Relaxed structures from a DFT study of CN adsorbed on Al-terminated Al3Ti(110)

They can include metastable forms and reference structures, such as a clean host or a free molecule. Learned potentials proposed many of the starting structures, and made any amorphous part.

A slab (Al66CNTi18), relaxed in rev-vdW-DF2 with the first 48 atoms held:
86
Lattice="10.842 0 0 -2.7105 12.9145 0 0 0 22.5" pbc="T T F"
Al 1.355 2.152 6
Al 4.066 2.152 6
Al 6.776 2.152 6
Al 9.487 2.152 6
Al -1.355 6.457 6
Al 1.355 6.457 6
Al 4.066 6.457 6
Al 6.776 6.457 6
Al -1.355 10.762 6
Al 1.355 10.762 6
Al 4.066 10.762 6
Al 6.776 10.762 6
Al 0 0 7.355
Ti 2.711 0 7.355
Al 5.421 0 7.355
Ti 8.132 0 7.355
Ti 0 4.305 7.355
Al 2.71 4.305 7.355
Ti 5.421 4.305 7.355
Al 8.132 4.305 7.355
Al 0 8.61 7.355
Ti 2.711 8.61 7.355
Al 5.421 8.61 7.355
Ti 8.131 8.61 7.355
Al 1.355 2.152 8.71
Al 4.066 2.152 8.71
Al 6.776 2.152 8.71
Al 9.487 2.152 8.71
Al -1.355 6.457 8.71
Al 1.355 6.457 8.71
Al 4.066 6.457 8.71
Al 6.776 6.457 8.71
Al -1.355 10.762 8.71
Al 1.355 10.762 8.71
Al 4.066 10.762 8.71
Al 6.776 10.762 8.71
Ti 0 0 10.066
Al 2.711 0 10.066
Ti 5.421 0 10.066
Al 8.132 0 10.066
Al 0 4.305 10.066
Ti 2.71 4.305 10.066
Al 5.421 4.305 10.066
Ti 8.132 4.305 10.066
Ti 0 8.61 10.066
Al 2.711 8.61 10.066
Ti 5.421 8.61 10.066
Al 8.131 8.61 10.066
Al 1.354 2.143 11.409
Al 4.067 2.149 11.415
Al 6.777 2.158 11.411
Al 9.485 2.153 11.407
Al 1.354 6.45 11.405
Al 4.067 6.449 11.408
Al 6.787 6.435 11.433
Al 9.477 6.434 11.431
Al -1.365 10.777 11.431
Al 1.359 10.768 11.401
Al 4.063 10.767 11.398
Al 6.787 10.777 11.43
Ti 2.711 8.61 12.726
Ti 8.132 8.607 12.682
Ti -0.002 4.318 12.812
Ti 5.423 4.326 12.815
Al 0.069 8.592 12.792
Al 5.354 8.588 12.793
Ti -0.004 12.871 12.817
Ti 5.427 12.881 12.811
Al 2.708 4.285 13.004
Al 2.714 12.911 12.991
Al 8.134 4.418 13.086
Al 8.131 12.787 13.076
Al 9.487 2.137 14.047
Al 1.342 2.118 14.056
Al 4.069 2.143 14.07
Al 6.791 2.162 14.058
Al 1.375 6.49 14.061
Al 4.046 6.493 14.066
Al 1.378 10.719 14.058
Al 4.048 10.722 14.053
Al -1.302 6.611 14.156
Al 6.726 6.611 14.161
Al -1.312 10.633 14.207
Al 6.737 10.631 14.201
N 8.134 7.834 14.741
C 8.134 9.228 14.689

A slab (Al66CNTi18), relaxed in rev-vdW-DF2 with the first 48 atoms held:
86
Lattice="10.842 0 0 -2.7105 12.9145 0 0 0 22.5" pbc="T T F"
Al 1.355 2.152 6
Al 4.066 2.152 6
Al 6.776 2.152 6
Al 9.487 2.152 6
Al -1.355 6.457 6
Al 1.355 6.457 6
Al 4.066 6.457 6
Al 6.776 6.457 6
Al -1.355 10.762 6
Al 1.355 10.762 6
Al 4.066 10.762 6
Al 6.776 10.762 6
Al 0 0 7.355
Ti 2.711 0 7.355
Al 5.421 0 7.355
Ti 8.132 0 7.355
Ti 0 4.305 7.355
Al 2.71 4.305 7.355
Ti 5.421 4.305 7.355
Al 8.132 4.305 7.355
Al 0 8.61 7.355
Ti 2.711 8.61 7.355
Al 5.421 8.61 7.355
Ti 8.131 8.61 7.355
Al 1.355 2.152 8.71
Al 4.066 2.152 8.71
Al 6.776 2.152 8.71
Al 9.487 2.152 8.71
Al -1.355 6.457 8.71
Al 1.355 6.457 8.71
Al 4.066 6.457 8.71
Al 6.776 6.457 8.71
Al -1.355 10.762 8.71
Al 1.355 10.762 8.71
Al 4.066 10.762 8.71
Al 6.776 10.762 8.71
Ti 0 0 10.066
Al 2.711 0 10.066
Ti 5.421 0 10.066
Al 8.132 0 10.066
Al 0 4.305 10.066
Ti 2.71 4.305 10.066
Al 5.421 4.305 10.066
Ti 8.132 4.305 10.066
Ti 0 8.61 10.066
Al 2.711 8.61 10.066
Ti 5.421 8.61 10.066
Al 8.131 8.61 10.066
Al 1.356 2.148 11.402
Al 4.065 2.148 11.405
Al 6.774 2.148 11.407
Al 9.489 2.148 11.407
Al 1.351 6.454 11.411
Al 4.071 6.454 11.409
Al -1.353 10.782 11.393
Al 1.352 10.761 11.412
Al 4.069 10.762 11.413
Al 6.774 10.783 11.392
Al 6.784 6.457 11.451
Al 9.479 6.457 11.451
Ti 2.715 0.005 12.783
Ti 8.128 0.013 12.791
Ti 0.008 4.289 12.771
Ti 5.413 4.289 12.768
Ti 2.71 8.622 12.779
Ti 8.131 8.659 12.791
Al 8.131 4.262 12.871
Al 0.011 8.618 12.941
Al 5.41 8.616 12.943
Al 0.001 0.014 12.965
Al 5.421 0.006 12.972
Al 2.711 4.304 12.961
Al -1.337 10.788 14.034
Al 6.757 10.786 14.034
Al 1.359 2.159 14.055
Al 4.066 2.157 14.056
Al 6.772 2.155 14.067
Al 9.489 2.156 14.068
Al 1.395 6.48 14.063
Al 4.025 6.478 14.063
Al 1.359 10.776 14.068
Al 4.063 10.776 14.068
Al -1.212 6.234 14.179
Al 6.632 6.231 14.18
C 8.13 7.727 14.549
N 8.131 6.768 15.399
